Relaxed structures from a DFT study of C2H4 adsorbed on Al/Sc-terminated Al3Sc(111)

They can include metastable forms and reference structures, such as a clean host or a free molecule. Learned potentials proposed many of the starting structures, and made any amorphous part.

A slab (Al48C2H4Sc16), relaxed in rev-vdW-DF2 with the first 32 atoms held:
70
Lattice="11.5808 0 0 -5.7904 10.0292 0 0 0 22.5" pbc="T T F"
Sc 0 0 6
Al 2.895 0 6
Sc 5.79 0 6
Al 8.686 0 6
Al -1.448 2.507 6
Al 1.448 2.507 6
Al 4.343 2.507 6
Al 7.238 2.507 6
Sc -2.895 5.015 6
Al 0 5.015 6
Sc 2.895 5.015 6
Al 5.79 5.015 6
Al -4.343 7.522 6
Al -1.448 7.522 6
Al 1.448 7.522 6
Al 4.343 7.522 6
Al 1.448 0.836 8.364
Al 4.343 0.836 8.364
Al 7.238 0.836 8.364
Al 10.133 0.836 8.364
Sc 0 3.343 8.364
Al 2.895 3.343 8.364
Sc 5.79 3.343 8.364
Al 8.686 3.343 8.364
Al -1.448 5.85 8.364
Al 1.448 5.85 8.364
Al 4.343 5.85 8.364
Al 7.238 5.85 8.364
Sc -2.895 8.358 8.364
Al 0 8.358 8.364
Sc 2.895 8.358 8.364
Al 5.79 8.358 8.364
Al 0.012 1.692 10.739
Sc 2.903 1.682 10.735
Al 5.777 1.674 10.735
Sc 8.685 1.668 10.729
Al 4.331 4.173 10.733
Sc 0.002 6.692 10.718
Sc 5.786 6.689 10.729
Al -4.325 9.199 10.735
Al -1.463 4.189 10.775
Al 1.382 4.155 10.778
Al -2.896 6.675 10.777
Al 2.893 6.718 10.762
Al -1.503 9.155 10.776
Al 1.468 9.181 10.759
Al 4.304 9.174 10.775
Al 7.169 4.142 10.852
Sc 0.012 0.009 13.046
Sc 2.871 5.017 13.035
Sc -0.012 10.007 13.032
Al -1.303 2.497 13.071
Al -4.285 7.655 13.071
Al 4.416 2.554 13.195
Sc 8.579 4.955 13.2
Al 2.877 9.986 13.247
Al 2.903 0.003 13.266
Al 7.271 2.379 13.263
Al 1.461 2.513 13.274
Al -0.017 4.992 13.256
Al 5.699 5.101 13.252
Al -1.468 7.521 13.264
Al 1.447 7.53 13.261
Al 4.306 7.533 13.251
C 7.762 3.596 14.963
C 6.995 4.927 14.959
H 8.8 3.685 15.342
H 7.593 5.783 15.33
H 7.292 2.854 15.625
H 6.118 4.899 15.622

A slab (Al48C2H4Sc16), relaxed in rev-vdW-DF2 with the first 32 atoms held:
70
Lattice="11.5808 0 0 -5.7904 10.0292 0 0 0 22.5" pbc="T T F"
Sc 0 0 6
Al 2.895 0 6
Sc 5.79 0 6
Al 8.686 0 6
Al -1.448 2.507 6
Al 1.448 2.507 6
Al 4.343 2.507 6
Al 7.238 2.507 6
Sc -2.895 5.015 6
Al 0 5.015 6
Sc 2.895 5.015 6
Al 5.79 5.015 6
Al -4.343 7.522 6
Al -1.448 7.522 6
Al 1.448 7.522 6
Al 4.343 7.522 6
Al 1.448 0.836 8.364
Al 4.343 0.836 8.364
Al 7.238 0.836 8.364
Al 10.133 0.836 8.364
Sc 0 3.343 8.364
Al 2.895 3.343 8.364
Sc 5.79 3.343 8.364
Al 8.686 3.343 8.364
Al -1.448 5.85 8.364
Al 1.448 5.85 8.364
Al 4.343 5.85 8.364
Al 7.238 5.85 8.364
Sc -2.895 8.358 8.364
Al 0 8.358 8.364
Sc 2.895 8.358 8.364
Al 5.79 8.358 8.364
Sc 2.881 1.696 10.693
Sc 8.691 1.695 10.695
Al -2.918 6.699 10.726
Al 2.909 6.701 10.735
Sc 5.785 6.68 10.744
Al -4.33 9.189 10.741
Al 4.326 9.19 10.739
Al -0.002 1.727 10.756
Al 5.783 1.66 10.804
Al 4.374 4.148 10.757
Al 7.193 4.146 10.758
Al -1.424 4.182 10.752
Al 1.417 4.184 10.763
Sc -0.003 6.721 10.815
Al -1.494 9.185 10.807
Al 1.484 9.181 10.805
Sc 0.002 0.003 13.031
Sc 2.917 4.988 13.04
Sc 8.662 4.985 13.021
Al 2.809 0.049 13.13
Al 8.783 0.039 13.09
Al 7.216 2.486 13.232
Al 5.788 4.946 13.243
Al 0.001 4.985 13.224
Al -4.341 7.519 13.229
Al -1.613 7.52 13.238
Al 4.344 7.517 13.223
Sc 0.004 9.868 13.209
Al -1.425 2.528 13.258
Al 1.427 2.521 13.254
Al 4.367 2.483 13.251
Al 1.61 7.511 13.281
C -0.72 8.281 15.015
C 0.772 8.556 14.97
H 1.03 9.631 15.154
H -0.88 7.258 15.402
H -1.32 8.952 15.648
H 1.369 8.038 15.737

A slab (Al48C2H4Sc16), relaxed in rev-vdW-DF2 with the first 32 atoms held:
70
Lattice="11.5808 0 0 -5.7904 10.0292 0 0 0 22.5" pbc="T T F"
Sc 0 0 6
Al 2.895 0 6
Sc 5.79 0 6
Al 8.686 0 6
Al -1.448 2.507 6
Al 1.448 2.507 6
Al 4.343 2.507 6
Al 7.238 2.507 6
Sc -2.895 5.015 6
Al 0 5.015 6
Sc 2.895 5.015 6
Al 5.79 5.015 6
Al -4.343 7.522 6
Al -1.448 7.522 6
Al 1.448 7.522 6
Al 4.343 7.522 6
Al 1.448 0.836 8.364
Al 4.343 0.836 8.364
Al 7.238 0.836 8.364
Al 10.133 0.836 8.364
Sc 0 3.343 8.364
Al 2.895 3.343 8.364
Sc 5.79 3.343 8.364
Al 8.686 3.343 8.364
Al -1.448 5.85 8.364
Al 1.448 5.85 8.364
Al 4.343 5.85 8.364
Al 7.238 5.85 8.364
Sc -2.895 8.358 8.364
Al 0 8.358 8.364
Sc 2.895 8.358 8.364
Al 5.79 8.358 8.364
Sc 2.893 1.677 10.713
Sc 8.677 1.676 10.708
Sc -0.004 6.689 10.719
Sc 5.784 6.686 10.713
Al -0.003 1.69 10.794
Al 5.786 1.709 10.769
Al -1.427 4.168 10.764
Al 1.415 4.165 10.769
Al 4.363 4.167 10.765
Al 7.203 4.164 10.769
Al -2.899 6.726 10.772
Al 2.891 6.722 10.769
Al -4.34 9.192 10.779
Al -1.483 9.177 10.771
Al 1.467 9.181 10.764
Al 4.326 9.187 10.795
Sc 5.788 0.001 13.056
Sc 2.893 5.016 13.055
Sc 8.683 5.016 13.057
Sc -0.001 0.001 13.201
Al -1.439 2.547 13.191
Al 1.434 2.527 13.225
Al 4.357 2.528 13.246
Al -0.003 4.991 13.249
Al 5.779 4.992 13.246
Al -4.306 7.522 13.184
Al 1.466 7.537 13.249
Al 4.318 7.524 13.225
Al -2.878 9.998 13.185
Al 2.865 10.002 13.192
Al 7.219 2.518 13.254
Al -1.458 7.528 13.261
C 0.443 0.533 15.883
H -0.034 1.512 15.949
H 4.414 9.438 15.949
C 5.503 9.418 15.883
H 1.531 0.514 15.962
H 5.978 8.439 15.963

A slab (Al48C2H4Sc16), relaxed in rev-vdW-DF2 with the first 32 atoms held:
70
Lattice="11.5808 0 0 -5.7904 10.0292 0 0 0 22.5" pbc="T T F"
Sc 0 0 6
Al 2.895 0 6
Sc 5.79 0 6
Al 8.686 0 6
Al -1.448 2.507 6
Al 1.448 2.507 6
Al 4.343 2.507 6
Al 7.238 2.507 6
Sc -2.895 5.015 6
Al 0 5.015 6
Sc 2.895 5.015 6
Al 5.79 5.015 6
Al -4.343 7.522 6
Al -1.448 7.522 6
Al 1.448 7.522 6
Al 4.343 7.522 6
Al 1.448 0.836 8.364
Al 4.343 0.836 8.364
Al 7.238 0.836 8.364
Al 10.133 0.836 8.364
Sc 0 3.343 8.364
Al 2.895 3.343 8.364
Sc 5.79 3.343 8.364
Al 8.686 3.343 8.364
Al -1.448 5.85 8.364
Al 1.448 5.85 8.364
Al 4.343 5.85 8.364
Al 7.238 5.85 8.364
Sc -2.895 8.358 8.364
Al 0 8.358 8.364
Sc 2.895 8.358 8.364
Al 5.79 8.358 8.364
Al 0.012 1.688 10.735
Sc 2.902 1.68 10.734
Al 5.776 1.674 10.737
Sc 8.682 1.669 10.731
Al 4.33 4.174 10.731
Sc 0.002 6.691 10.718
Sc 5.788 6.691 10.73
Al -4.322 9.196 10.741
Al 7.168 4.14 10.848
Al -1.465 4.188 10.771
Al 1.381 4.154 10.776
Al -2.894 6.68 10.775
Al 2.894 6.72 10.762
Al -1.5 9.156 10.777
Al 1.466 9.183 10.761
Al 4.305 9.174 10.775
Sc 0.013 0.008 13.047
Sc 2.869 5.018 13.031
Sc -0.012 10.01 13.038
Al -1.298 2.494 13.057
Al -4.283 7.646 13.092
Al 4.414 2.553 13.19
Al -0.015 4.993 13.249
Sc 8.579 4.955 13.189
Al 5.702 5.105 13.236
Al 2.878 9.985 13.248
Al 2.903 0.002 13.265
Al 7.278 2.375 13.287
Al 1.461 2.514 13.273
Al -1.471 7.519 13.27
Al 1.445 7.531 13.262
Al 4.305 7.534 13.255
C 7.851 3.627 14.944
C 6.916 4.84 14.98
H 8.92 3.901 15.137
H 5.971 4.545 15.465
H 7.291 5.704 15.552
H 7.654 2.881 15.728
